Relaxed structures from a DFT study of interstitial H in amorphous In-Zn oxide (In:Zn = 1:3)

They can include metastable forms and reference structures, such as a clean host or a free molecule. Learned potentials proposed many of the starting structures, and made any amorphous part.

A periodic cell (HIn18O81Zn54, charge +1), relaxed in HSE06:
154
Lattice="12.4634 0 0 0 12.4634 0 0 0 12.4634" pbc="T T T"
O 10.509 3.379 0
O 0.417 4.859 0.023
Zn 7.569 10.839 0.002
In 0.638 6.916 0.056
O 10.08 7.119 0.254
Zn 8.089 7.609 0.311
O 3.261 3.678 0.426
Zn 4.321 2.078 0.822
Zn 7.112 4.64 0.889
Zn 10.847 5.058 0.897
Zn 3.989 5.395 0.931
O 6.193 11.831 0.948
In 10.587 9.133 0.962
O 0.701 1.853 1.128
Zn 9.045 2.758 1.194
Zn 3.006 8.252 1.217
O 4.897 8.83 1.208
Zn 9.992 12.128 1.242
Zn 1.534 3.744 1.325
Zn 0.77 10.435 1.259
O 0.1 8.417 1.374
O 8.942 10.417 1.41
In 4.351 11.01 1.412
O 3.315 0.498 1.568
O 2.426 6.469 1.601
O 5.829 2.622 1.824
Zn 6.723 0.917 1.943
O 8.856 4.619 1.853
O 5.686 5.593 1.921
O 2.488 10.002 1.908
O 8.762 1.048 2
O 11.569 11.09 1.981
O 7.806 7.573 2.231
O 11.386 5.783 2.679
In 5.778 7.633 2.78
Zn 0.306 1.658 3.04
In 9.293 6.289 2.986
O 10.192 8.354 2.97
Zn 5.409 4.012 3.078
O 1.26 3.396 3.268
In 8.528 9.522 3.428
In 12.139 7.77 3.495
Zn 3.05 0.495 3.606
Zn 2.853 6.429 3.581
O 6.481 9.53 3.654
O 4.073 11.281 3.656
O 11.021 1.085 3.885
Zn 0.149 4.817 3.948
O 3.833 8.148 3.934
O 6.705 0.608 3.973
O 3.812 4.8 4.02
In 11.633 11.452 4.043
In 8.821 0.747 4.094
In 2.606 9.841 4.111
O 1.158 0.248 4.17
O 0.468 9.634 4.23
Zn 5.903 11.336 4.28
O 1.139 6.52 4.432
O 9.313 11.218 4.516
Zn 2.687 3.355 4.724
O 6.189 3.742 4.855
O 8.774 5.618 4.918
O 6.058 6.952 4.863
O 3.671 1.63 5.13
Zn 5.701 1.854 5.116
Zn 5.423 8.806 5.334
O 11.574 4.032 5.426
Zn 5.087 5.352 5.4
O 11.315 7.278 5.434
Zn 10.863 2.235 5.492
Zn 7.977 3.923 5.496
O 8.923 2.204 5.588
Zn 10.506 5.543 5.796
Zn 7.727 7.056 5.826
O 8.72 8.726 5.753
Zn 0.777 0.522 6.075
O 6.22 10.684 6.06
O 11.883 11.512 6.135
O 1.874 3.973 6.339
Zn 0.63 6.948 6.306
Zn 0.366 9.843 6.281
O 2.338 9.99 6.282
In 8.234 10.612 6.633
Zn 0.17 3.506 7.038
O 5.818 1.707 7.062
O 11.915 1.675 7.105
In 10.273 8.168 7.189
O 4.746 8.6 7.178
O 4.681 5.27 7.335
In 3.817 1.135 7.395
O 7.764 3.855 7.547
Zn 2.877 8.465 7.465
O 12.319 8.502 7.532
O 8.696 0.039 7.617
Zn 10.71 12.042 7.625
O 1.81 0.442 7.733
Zn 8.393 1.956 7.663
O 10.342 6.072 7.654
O 7.402 6.816 7.743
O 1.934 6.798 7.783
Zn 5.375 10.401 7.802
Zn 5.45 6.958 7.902
O 9.98 10.17 7.863
In 5.721 3.543 8.048
In 2.634 4.776 8.043
Zn 2.374 11.063 8.046
Zn 8.609 5.427 8.404
O 3.667 2.882 8.526
O 4.172 11.749 8.495
O 7.175 10.152 8.592
O 0.346 4.215 8.846
Zn 0.349 1.228 8.975
O 2.061 9.498 9.147
Zn 11.421 5.452 9.158
Zn 0.722 8.038 9.191
Zn 7.405 8.278 9.208
Zn 7.445 12.039 9.202
O 9.341 8.077 9.451
O 11.406 12.345 9.452
O 8.834 2.124 9.687
O 5.672 7.522 9.792
In 9.62 10.045 9.931
O 6.195 0.724 9.988
O 5.737 3.882 10.135
O 9.61 5.265 10.125
O 2.72 4.848 10.176
O 12.249 6.905 10.439
Zn 9.776 0.664 10.461
Zn 3.846 3.144 10.536
Zn 4.646 12.224 10.489
Zn 0.967 3.997 10.724
Zn 5.876 5.715 10.693
O 0.791 1.981 10.772
Zn 6.914 2.243 10.766
Zn 10.276 7.102 10.807
O 8.57 11.566 10.807
Zn 9.293 3.561 10.925
Zn 3.04 6.541 10.873
Zn 2.41 9.962 10.996
Zn 11.917 11.497 11.192
H 8.263 5.678 11.297
O 3.77 1.351 11.385
O 11.034 9.774 11.443
O 4.236 10.518 11.499
In 5.311 8.625 11.6
O 2.231 8.078 11.693
O 7.343 9.03 11.693
O 7.486 5.982 11.804
O 4.62 6.554 11.928
O 1.258 11.327 11.929
O 10.796 0.401 12.118
Zn 11.81 2.041 12.212
O 7.743 3.149 12.189
In 1.982 0.82 12.308

A periodic cell (HIn18O81Zn54, charge -1), relaxed in r2SCAN:
154
Lattice="12.4634 0 0 0 12.4634 0 0 0 12.4634" pbc="T T T"
O 10.455 3.286 0.046
O 0.487 4.804 0.012
Zn 7.539 10.908 0.043
O 10.58 6.731 0.211
O 3.333 3.65 0.382
Zn 7.722 7.824 0.386
Zn 4.367 2.03 0.828
Zn 7.221 4.835 0.821
Zn 10.984 4.899 0.946
Zn 4.021 5.388 0.929
In 10.438 8.996 0.905
O 6.128 11.86 0.947
O 0.688 1.887 1.133
Zn 2.844 8.197 1.246
O 4.807 8.784 1.225
Zn 10.006 12.077 1.229
Zn 8.964 2.744 1.254
Zn 1.605 3.779 1.318
Zn 0.692 10.424 1.282
O 0.108 8.431 1.379
In 4.301 10.977 1.405
O 8.839 10.478 1.527
O 3.286 0.495 1.596
O 2.513 6.381 1.715
O 5.788 2.516 1.94
O 5.719 5.597 1.915
O 2.431 9.991 1.932
Zn 6.724 0.858 2.007
O 8.761 1.004 1.997
O 8.799 4.552 1.967
O 11.571 11.175 2.046
O 7.805 7.576 2.257
O 11.426 5.692 2.734
In 5.727 7.624 2.809
O 10.198 8.303 2.942
Zn 0.332 1.651 3.037
In 9.336 6.253 2.979
Zn 5.492 4.014 3.066
O 1.35 3.366 3.264
In 12.199 7.743 3.437
In 8.535 9.512 3.485
Zn 3.082 0.509 3.615
Zn 2.925 6.397 3.642
O 4.088 11.285 3.645
O 6.459 9.504 3.691
O 11.05 1.121 3.912
Zn 0.233 4.782 3.943
O 6.749 0.564 4.03
O 3.846 8.151 4.029
In 8.864 0.735 4.102
O 3.881 4.762 4.055
In 2.615 9.853 4.121
In 11.646 11.466 4.09
O 1.193 0.267 4.205
O 0.475 9.631 4.256
Zn 5.899 11.313 4.294
O 1.183 6.488 4.43
O 9.346 11.211 4.609
Zn 2.762 3.308 4.716
O 6.259 3.72 4.851
O 8.809 5.622 4.945
O 6.066 6.921 4.878
Zn 5.778 1.844 5.149
O 3.763 1.591 5.153
O 11.623 4.038 5.42
Zn 5.145 5.301 5.437
O 11.351 7.276 5.367
Zn 5.402 8.784 5.369
Zn 10.876 2.248 5.526
Zn 8.034 3.922 5.514
O 8.939 2.183 5.626
O 8.706 8.727 5.692
Zn 10.557 5.543 5.795
Zn 7.73 7.039 5.834
Zn 0.807 0.575 6.091
O 6.196 10.694 6.088
O 11.909 11.531 6.193
Zn 0.678 6.957 6.282
Zn 0.451 9.893 6.278
O 2.409 10.032 6.303
O 1.978 3.754 6.386
In 8.217 10.606 6.651
Zn 0.195 3.562 7.03
In 10.343 8.195 7.043
O 5.917 1.708 7.115
O 11.958 1.719 7.087
O 4.767 8.6 7.217
In 3.857 1.17 7.405
O 4.731 5.235 7.351
Zn 2.881 8.444 7.488
O 12.394 8.511 7.458
O 7.807 3.852 7.551
O 10.377 6.161 7.631
O 2.059 6.725 7.594
O 8.708 0.002 7.665
O 1.838 0.475 7.749
Zn 8.322 1.912 7.681
O 7.41 6.81 7.74
Zn 10.695 11.98 7.653
Zn 5.365 10.402 7.836
Zn 5.436 6.933 7.929
O 9.947 10.072 7.917
In 5.779 3.554 8.136
In 2.662 4.747 8.051
Zn 2.408 11.107 8.062
Zn 8.659 5.436 8.367
O 4.21 11.782 8.525
O 3.746 2.871 8.613
O 7.169 10.134 8.606
O 0.362 4.232 8.82
Zn 0.36 1.363 8.924
O 2.147 9.531 9.139
Zn 11.493 5.618 9.189
Zn 7.367 8.267 9.224
Zn 0.558 8.374 9.264
Zn 7.492 11.976 9.281
O 11.398 0.049 9.383
O 8.731 2.071 9.732
O 9.201 7.914 9.735
O 5.659 7.514 9.793
O 9.735 5.047 9.96
In 9.637 9.862 10.02
O 6.259 0.62 10.144
O 5.779 3.911 10.222
O 2.716 4.832 10.187
O 0.038 6.869 10.281
O 11.792 9.75 10.388
Zn 9.765 0.663 10.462
Zn 4.628 12.213 10.52
Zn 3.862 3.216 10.654
Zn 0.945 4.003 10.699
O 0.787 1.975 10.772
Zn 6.872 2.224 10.842
Zn 6.003 5.76 10.791
Zn 2.865 6.524 10.939
O 8.682 11.475 10.851
Zn 9.22 3.544 10.963
Zn 2.339 9.955 11.031
Zn 12.056 11.658 11.003
Zn 9.443 6.58 11.121
H 11.719 9.241 11.217
O 3.796 1.347 11.403
O 4.149 10.547 11.537
In 5.129 8.612 11.569
O 7.131 9.184 11.693
O 2.154 8.098 11.769
O 7.598 6.17 11.861
O 4.55 6.525 11.883
O 1.243 11.342 11.966
O 10.838 0.313 12.085
Zn 11.797 2.009 12.207
O 7.692 3.192 12.241
In 1.992 0.84 12.333
In 0.308 6.92 12.363

A periodic cell (HIn18O81Zn54, charge -1), relaxed in HSE06:
154
Lattice="12.4634 0 0 0 12.4634 0 0 0 12.4634" pbc="T T T"
O 10.466 3.283 0.04
O 0.495 4.834 0.004
Zn 7.536 10.893 0.075
O 10.566 6.707 0.209
O 3.344 3.652 0.383
Zn 7.716 7.809 0.388
Zn 4.347 2.022 0.845
Zn 7.245 4.836 0.826
Zn 4.046 5.39 0.935
In 10.437 9.012 0.88
Zn 10.977 4.896 0.955
O 6.115 11.845 0.978
O 0.708 1.895 1.129
Zn 8.97 2.744 1.244
Zn 2.836 8.18 1.233
O 4.807 8.772 1.23
Zn 10.018 12.082 1.247
Zn 1.613 3.802 1.311
Zn 0.689 10.407 1.291
O 0.113 8.411 1.385
In 4.294 10.963 1.408
O 3.278 0.474 1.593
O 8.84 10.5 1.552
O 2.551 6.369 1.732
O 5.738 5.596 1.925
O 2.437 9.979 1.931
Zn 6.729 0.85 2.029
O 8.767 1.017 2.023
O 5.77 2.494 1.96
O 8.822 4.556 1.967
O 11.597 11.211 2.065
O 7.807 7.566 2.258
O 11.411 5.702 2.747
In 5.74 7.63 2.812
O 10.193 8.312 2.92
Zn 0.341 1.661 3.035
In 9.335 6.262 2.97
Zn 5.501 4.013 3.069
O 1.344 3.383 3.264
In 12.185 7.75 3.425
In 8.552 9.528 3.479
Zn 3.081 0.486 3.628
Zn 2.93 6.394 3.65
O 4.085 11.265 3.648
O 6.487 9.498 3.68
O 11.053 1.129 3.92
Zn 0.227 4.797 3.948
O 3.857 8.154 4.032
O 6.762 0.552 4.051
In 8.872 0.729 4.115
O 3.89 4.761 4.067
In 2.619 9.833 4.11
In 11.657 11.487 4.094
O 1.19 0.279 4.21
O 0.485 9.636 4.236
Zn 5.907 11.297 4.282
O 1.177 6.511 4.414
O 9.356 11.216 4.607
Zn 2.76 3.316 4.722
O 6.263 3.715 4.854
O 8.806 5.625 4.93
O 6.071 6.928 4.877
O 3.758 1.589 5.161
Zn 5.776 1.84 5.156
O 11.62 4.062 5.433
Zn 5.158 5.301 5.436
O 11.353 7.294 5.353
Zn 5.397 8.778 5.369
Zn 10.881 2.268 5.522
Zn 8.035 3.918 5.515
O 8.945 2.179 5.626
O 8.72 8.738 5.696
Zn 10.549 5.568 5.781
Zn 7.739 7.048 5.826
Zn 0.799 0.574 6.1
O 6.207 10.666 6.074
Zn 0.459 9.895 6.248
O 11.904 11.526 6.189
Zn 0.688 6.965 6.266
O 2.411 10.03 6.288
O 1.982 3.78 6.391
In 8.21 10.59 6.667
Zn 0.203 3.571 7.031
In 10.357 8.211 7.02
O 5.899 1.717 7.125
O 11.969 1.735 7.08
O 4.753 8.598 7.219
In 3.851 1.183 7.407
O 4.737 5.236 7.355
O 12.399 8.519 7.436
O 7.798 3.848 7.55
Zn 2.87 8.452 7.5
O 10.364 6.193 7.617
O 2.065 6.723 7.582
O 1.848 0.479 7.744
Zn 8.332 1.904 7.683
O 7.403 6.817 7.731
Zn 10.689 11.94 7.667
O 8.704 12.445 7.661
Zn 5.359 10.402 7.816
Zn 5.436 6.941 7.929
O 9.933 10.047 7.942
In 2.671 4.758 8.047
Zn 2.427 11.109 8.043
In 5.774 3.558 8.128
Zn 8.655 5.442 8.35
O 4.217 11.796 8.511
O 3.746 2.879 8.6
O 7.152 10.131 8.596
O 0.342 4.24 8.824
Zn 0.357 1.361 8.92
O 2.137 9.545 9.137
Zn 11.476 5.623 9.174
Zn 7.358 8.27 9.215
Zn 0.535 8.399 9.253
Zn 7.495 11.953 9.294
O 11.404 0.048 9.378
O 8.737 2.057 9.732
O 5.652 7.517 9.799
O 9.17 7.913 9.766
O 9.722 5.04 9.944
In 9.648 9.832 10.054
O 6.274 0.594 10.179
O 5.78 3.906 10.207
O 2.712 4.829 10.172
O 0.01 6.888 10.264
O 11.796 9.765 10.383
Zn 9.766 0.635 10.454
Zn 4.625 12.212 10.52
Zn 3.861 3.209 10.644
Zn 0.941 4.005 10.692
O 0.787 1.973 10.774
Zn 6.883 2.226 10.824
Zn 5.995 5.762 10.789
O 8.693 11.449 10.847
Zn 9.232 3.533 10.958
Zn 2.853 6.508 10.957
Zn 2.334 9.944 11.037
Zn 12.052 11.665 11.011
Zn 9.432 6.559 11.119
H 11.72 9.276 11.217
O 3.777 1.34 11.403
O 4.147 10.524 11.534
In 5.132 8.607 11.579
O 7.113 9.181 11.72
O 2.121 8.082 11.768
O 7.587 6.163 11.861
O 4.542 6.533 11.878
O 1.244 11.349 11.968
O 10.833 0.319 12.088
Zn 11.807 2.003 12.216
O 7.698 3.187 12.239
In 1.99 0.835 12.337
In 0.254 6.937 12.332

A periodic cell (HIn18O81Zn54, charge -1), relaxed in r2SCAN:
154
Lattice="12.4634 0 0 0 12.4634 0 0 0 12.4634" pbc="T T T"
Zn 7.644 10.923 0.038
O 10.452 3.381 0.102
O 10.627 6.747 0.184
Zn 7.532 7.931 0.341
O 3.321 3.679 0.352
Zn 4.346 2.07 0.818
Zn 7.166 4.87 0.788
In 10.457 9.028 0.825
Zn 11.145 4.975 0.905
Zn 4.004 5.417 0.918
O 6.168 11.794 0.957
O 0.682 1.947 1.121
O 4.719 8.77 1.241
Zn 0.678 10.454 1.227
Zn 8.941 2.807 1.273
Zn 1.604 3.85 1.306
Zn 2.758 8.207 1.284
Zn 10.021 12.165 1.278
O 0.072 8.479 1.387
In 4.285 10.983 1.394
O 8.928 10.499 1.492
O 3.287 0.509 1.573
O 2.53 6.39 1.758
O 5.669 5.623 1.912
O 2.399 10.019 1.932
Zn 6.69 0.861 1.983
O 8.725 1.044 1.996
O 5.747 2.515 1.966
O 11.576 11.21 2.017
O 8.572 4.512 2.089
O 7.727 7.626 2.221
O 11.374 5.693 2.747
In 5.676 7.642 2.819
In 9.266 6.255 2.882
O 10.146 8.296 2.875
Zn 0.323 1.687 3.025
Zn 5.514 4.05 3.074
O 1.349 3.402 3.245
In 12.126 7.762 3.431
In 8.52 9.517 3.445
Zn 3.064 0.536 3.593
O 4.066 11.306 3.64
Zn 2.907 6.423 3.68
O 6.452 9.54 3.675
O 11.029 1.124 3.884
Zn 0.222 4.799 3.942
O 6.717 0.581 4.018
In 8.832 0.746 4.095
O 3.875 4.794 4.073
O 3.813 8.191 4.085
In 2.571 9.887 4.111
In 11.632 11.48 4.068
O 1.174 0.292 4.194
O 0.432 9.644 4.253
Zn 5.876 11.332 4.301
O 1.14 6.526 4.425
O 9.324 11.212 4.569
Zn 2.747 3.342 4.715
O 6.23 3.744 4.878
O 8.774 5.638 4.882
O 6.045 6.951 4.869
O 3.717 1.619 5.144
Zn 5.741 1.862 5.134
O 11.593 4.019 5.377
O 11.291 7.329 5.385
Zn 5.432 8.817 5.377
Zn 10.86 2.231 5.516
Zn 8.031 3.933 5.481
Zn 5.129 5.34 5.454
O 8.924 2.19 5.611
Zn 10.537 5.559 5.683
Zn 7.731 7.042 5.795
O 8.701 8.73 5.765
Zn 0.778 0.579 6.089
O 6.206 10.7 6.088
O 11.881 11.554 6.176
O 1.901 3.888 6.334
Zn 0.6 6.987 6.261
Zn 0.36 9.882 6.277
O 2.345 10.057 6.29
In 8.247 10.619 6.668
Zn 0.138 3.577 7.014
O 5.861 1.705 7.096
O 11.928 1.721 7.109
In 10.271 8.132 7.22
O 4.78 8.608 7.229
Zn 2.901 8.473 7.338
In 3.823 1.163 7.399
O 4.67 5.28 7.368
O 7.781 3.823 7.536
O 12.335 8.524 7.488
O 10.383 5.993 7.558
O 1.984 6.81 7.646
O 8.7 0.028 7.673
O 1.807 0.474 7.748
Zn 8.335 1.924 7.693
O 7.347 6.719 7.682
Zn 10.708 11.976 7.701
Zn 5.358 10.433 7.834
In 2.607 4.766 8.041
Zn 5.406 6.947 7.997
O 9.978 10.139 7.978
In 5.739 3.565 8.087
Zn 2.362 11.102 8.07
Zn 8.653 5.393 8.347
O 4.173 11.781 8.525
O 3.701 2.887 8.571
O 7.141 10.133 8.595
O 0.348 4.228 8.808
Zn 0.328 1.336 8.956
Zn 7.474 8.255 9.001
Zn 0.839 8.07 9.079
O 2.126 9.525 9.139
Zn 11.417 5.555 9.178
O 9.356 7.88 9.287
Zn 7.519 11.946 9.292
O 11.423 12.439 9.456
O 8.771 2.095 9.756
O 5.808 7.608 9.83
O 9.662 5.135 10.017
O 6.271 0.612 10.132
In 9.785 9.75 10.122
O 5.766 3.919 10.176
O 2.7 4.83 10.161
O 0.044 6.817 10.187
Zn 9.74 0.628 10.472
Zn 4.624 12.225 10.509
Zn 3.856 3.223 10.615
Zn 0.92 4.037 10.694
O 0.76 2.022 10.774
Zn 6.889 2.233 10.806
Zn 6 5.763 10.754
O 8.659 11.408 10.849
Zn 9.214 3.595 10.996
Zn 2.78 6.479 10.988
Zn 2.268 9.992 11.017
Zn 9.377 6.764 11.092
Zn 11.954 11.576 11.15
O 3.796 1.369 11.383
O 11.444 9.74 11.427
O 4.114 10.549 11.522
In 5.024 8.597 11.57
O 4.511 6.522 11.815
O 2.148 8.116 11.762
O 8.98 8.685 11.825
O 7.515 6.232 11.87
O 1.268 11.411 11.958
O 10.782 0.412 12.117
H 6.698 9.324 12.071
Zn 11.769 2.071 12.209
O 7.669 3.212 12.227
In 0.222 7.104 12.228
In 1.977 0.898 12.312
O 0.547 4.927 12.441

A periodic cell (HIn18O81Zn54, charge -1), relaxed in HSE06:
154
Lattice="12.4634 0 0 0 12.4634 0 0 0 12.4634" pbc="T T T"
O 10.464 3.378 0.096
Zn 7.654 10.917 0.051
O 10.624 6.757 0.165
O 3.33 3.685 0.359
Zn 7.541 7.89 0.355
Zn 4.324 2.064 0.834
Zn 7.188 4.865 0.792
In 10.444 9.003 0.814
Zn 11.128 4.987 0.9
Zn 4.024 5.422 0.926
O 6.172 11.773 0.985
O 0.703 1.945 1.117
O 4.739 8.767 1.244
Zn 0.677 10.441 1.237
Zn 8.951 2.802 1.266
Zn 1.607 3.858 1.298
Zn 2.782 8.2 1.264
Zn 10.042 12.171 1.294
O 0.043 8.478 1.382
In 4.288 10.972 1.397
O 8.957 10.496 1.492
O 3.284 0.485 1.568
O 2.546 6.39 1.754
O 5.686 5.622 1.92
O 2.409 10.004 1.929
Zn 6.699 0.853 2.002
O 8.735 1.048 2.02
O 5.732 2.494 1.978
O 11.612 11.26 2.038
O 8.615 4.526 2.069
O 7.732 7.61 2.233
O 11.358 5.713 2.745
In 5.691 7.645 2.826
In 9.261 6.256 2.902
O 10.135 8.297 2.872
Zn 0.328 1.693 3.022
Zn 5.51 4.042 3.072
O 1.334 3.418 3.244
In 12.11 7.772 3.43
In 8.537 9.536 3.434
Zn 3.062 0.51 3.604
O 4.065 11.284 3.643
Zn 2.9 6.42 3.672
O 6.482 9.534 3.667
O 11.03 1.134 3.896
Zn 0.206 4.814 3.937
O 6.73 0.573 4.037
In 8.839 0.742 4.11
O 3.874 4.796 4.075
O 3.825 8.189 4.075
In 2.577 9.864 4.099
In 11.648 11.503 4.073
O 1.171 0.305 4.199
O 0.441 9.648 4.232
Zn 5.886 11.32 4.293
O 1.13 6.546 4.409
O 9.33 11.213 4.558
Zn 2.737 3.351 4.717
O 6.226 3.74 4.876
O 8.769 5.633 4.885
O 6.049 6.957 4.872
O 3.709 1.618 5.146
Zn 5.734 1.859 5.139
O 11.591 4.044 5.389
Zn 5.132 5.338 5.448
O 11.289 7.342 5.378
Zn 5.429 8.812 5.376
Zn 10.862 2.256 5.512
Zn 8.02 3.925 5.49
O 8.927 2.187 5.613
Zn 10.53 5.581 5.688
Zn 7.737 7.049 5.797
O 8.714 8.734 5.795
Zn 0.769 0.581 6.096
O 6.217 10.678 6.077
Zn 0.601 6.992 6.249
Zn 0.361 9.882 6.25
O 11.876 11.553 6.171
O 1.907 3.903 6.344
O 2.341 10.051 6.274
In 8.24 10.606 6.683
Zn 0.147 3.583 7.017
O 5.836 1.718 7.102
O 11.934 1.736 7.104
In 10.273 8.143 7.228
O 4.767 8.608 7.228
In 3.813 1.179 7.397
O 4.67 5.277 7.368
Zn 2.891 8.483 7.353
O 7.767 3.819 7.542
O 12.329 8.531 7.469
O 10.375 6.022 7.559
O 1.979 6.812 7.643
O 8.694 0.014 7.666
O 1.815 0.478 7.743
Zn 8.35 1.922 7.7
O 7.343 6.721 7.682
Zn 10.704 11.953 7.708
Zn 5.356 10.434 7.817
In 2.608 4.777 8.041
Zn 5.406 6.951 7.985
O 9.968 10.129 7.999
Zn 2.378 11.105 8.049
In 5.729 3.569 8.083
Zn 8.651 5.393 8.339
O 4.177 11.794 8.507
O 3.696 2.895 8.562
O 7.131 10.133 8.59
O 0.34 4.244 8.809
Zn 0.327 1.329 8.956
Zn 7.462 8.255 8.998
Zn 0.821 8.083 9.065
O 2.114 9.537 9.135
Zn 11.41 5.566 9.178
O 9.343 7.888 9.301
Zn 7.517 11.938 9.296
O 11.427 12.433 9.454
O 8.777 2.084 9.756
O 5.794 7.604 9.828
O 9.656 5.127 10.009
In 9.771 9.743 10.136
O 6.278 0.598 10.156
O 5.764 3.915 10.164
O 2.698 4.832 10.152
O 0.029 6.839 10.187
Zn 9.746 0.611 10.469
Zn 4.618 12.229 10.502
Zn 3.852 3.215 10.605
Zn 0.922 4.036 10.688
O 0.762 2.021 10.776
Zn 6.898 2.238 10.79
Zn 5.989 5.766 10.751
O 8.659 11.399 10.847
Zn 9.222 3.588 10.997
Zn 2.782 6.47 11.003
Zn 2.272 9.981 11.019
Zn 9.367 6.762 11.079
Zn 11.948 11.575 11.161
O 3.775 1.364 11.382
O 11.416 9.747 11.433
O 4.12 10.528 11.517
In 5.043 8.6 11.572
O 4.51 6.54 11.818
O 2.124 8.105 11.763
O 8.959 8.693 11.837
O 7.512 6.214 11.859
O 1.267 11.408 11.956
O 10.781 0.417 12.12
H 6.699 9.299 12.058
Zn 11.781 2.065 12.218
O 7.676 3.202 12.229
In 0.21 7.109 12.219
In 1.974 0.883 12.313
O 0.542 4.945 12.438

A periodic cell (HIn18O81Zn54, charge -1), relaxed in r2SCAN:
154
Lattice="12.4634 0 0 0 12.4634 0 0 0 12.4634" pbc="T T T"
Zn 6.144 7.61 0.135
O 10.572 6.908 0.164
O 3.255 3.678 0.384
Zn 4.335 2.103 0.806
Zn 11.171 5.044 0.835
Zn 7.195 4.732 0.879
In 10.52 8.994 0.921
Zn 4.027 5.35 0.971
O 6.232 11.81 1.04
O 0.66 1.969 1.094
Zn 3.012 8.158 1.12
Zn 9.08 2.772 1.201
Zn 10.001 12.081 1.205
Zn 1.544 3.881 1.296
O 0.143 8.445 1.34
O 4.937 8.644 1.348
Zn 0.752 10.398 1.305
O 8.934 10.361 1.327
In 4.343 10.985 1.348
O 3.305 0.561 1.579
O 5.835 2.615 1.807
O 2.623 6.421 1.796
Zn 6.737 0.946 1.924
O 8.783 1.018 1.942
O 2.518 9.927 1.902
O 5.719 5.572 1.977
O 11.556 11.128 1.985
O 8.707 4.445 2.081
O 7.861 7.584 2.406
O 11.428 5.672 2.677
In 9.343 6.217 2.904
In 5.85 7.536 2.905
O 10.28 8.331 2.926
Zn 0.322 1.653 2.995
Zn 5.473 3.977 3.086
O 1.307 3.379 3.245
In 12.25 7.703 3.357
In 8.525 9.447 3.363
Zn 3.069 0.56 3.566
O 4.095 11.336 3.589
Zn 2.959 6.441 3.685
O 6.446 9.539 3.714
O 11.043 1.097 3.886
O 6.733 0.64 3.956
In 8.849 0.754 4.044
Zn 0.162 4.746 3.966
In 11.599 11.425 4.031
O 3.865 4.754 4.068
In 2.588 9.958 4.058
O 1.172 0.243 4.167
O 0.466 9.628 4.21
Zn 5.912 11.379 4.21
O 1.172 6.425 4.398
O 3.612 8.177 4.525
O 9.299 11.2 4.487
Zn 2.691 3.347 4.717
O 6.244 3.692 4.859
O 8.816 5.559 4.897
O 6.019 6.924 4.921
O 3.703 1.632 5.122
Zn 5.739 1.819 5.151
O 11.311 7.158 5.251
Zn 5.138 5.259 5.431
Zn 5.551 8.892 5.368
Zn 10.877 2.184 5.527
Zn 8.037 3.874 5.471
O 11.597 3.977 5.463
O 8.935 2.136 5.628
O 8.687 8.757 5.617
Zn 7.785 7.014 5.685
Zn 10.513 5.466 5.827
O 6.197 10.844 6.05
Zn 0.761 0.533 6.061
O 11.847 11.502 6.14
Zn 0.644 6.917 6.198
Zn 0.489 9.929 6.247
O 2.428 10.125 6.272
O 1.884 3.849 6.372
Zn 3.08 8.241 6.543
In 8.217 10.629 6.579
In 10.388 8.207 6.829
O 5.84 1.669 7.095
Zn 0.156 3.48 7.118
O 11.88 1.647 7.154
O 4.862 8.612 7.17
O 4.712 5.22 7.326
O 12.415 8.469 7.302
In 3.754 1.2 7.353
O 7.792 3.81 7.527
O 2.11 6.876 7.538
O 10.304 6.232 7.614
O 7.484 6.788 7.581
Zn 10.711 11.96 7.649
O 1.772 0.45 7.712
Zn 8.392 1.892 7.682
Zn 5.303 10.495 7.741
O 8.742 12.421 7.659
Zn 5.475 6.903 7.84
O 9.951 9.966 7.902
In 2.633 4.816 8.022
In 5.744 3.506 8.088
Zn 2.401 11.046 8.084
Zn 8.628 5.385 8.326
O 7.11 10.099 8.512
O 4.161 11.86 8.493
O 3.674 2.909 8.557
O 0.319 4.393 8.796
Zn 1.015 8.136 8.916
Zn 7.507 8.21 8.893
Zn 0.349 1.162 8.979
Zn 11.386 5.718 9.192
O 1.674 9.866 9.338
Zn 7.508 11.879 9.274
O 11.39 12.25 9.462
O 8.837 2.081 9.684
O 5.861 7.305 9.688
O 9.611 5.22 10.009
In 9.931 9.881 9.987
O 2.731 4.93 10.143
O 12.427 7.061 10.065
O 6.317 0.568 10.152
O 5.789 3.8 10.174
O 8.802 8.218 10.292
In 5.029 9.261 10.287
Zn 9.743 0.602 10.45
Zn 4.572 12.362 10.469
Zn 3.823 3.278 10.594
Zn 0.939 4.086 10.645
O 0.757 2.028 10.713
Zn 6.06 5.628 10.718
Zn 6.928 2.191 10.812
O 8.693 11.384 10.805
Zn 9.262 3.584 10.903
Zn 3.067 6.603 10.944
H 7.588 8.866 11.146
Zn 2.292 10.048 11.119
Zn 11.966 11.542 11.239
Zn 9.156 6.619 11.334
O 3.769 1.46 11.367
O 11.279 9.723 11.534
O 6.803 9.248 11.647
O 4.03 10.831 11.65
O 2.192 8.113 11.734
O 4.671 6.397 11.914
O 7.404 6.202 12.048
O 10.776 0.433 12.099
Zn 11.789 2.081 12.144
In 0.257 7.185 12.089
O 1.21 11.431 12.093
O 7.773 3.173 12.182
In 1.989 0.902 12.328
O 0.535 5.014 12.376
Zn 7.556 10.918 12.448
O 10.518 3.447 12.456
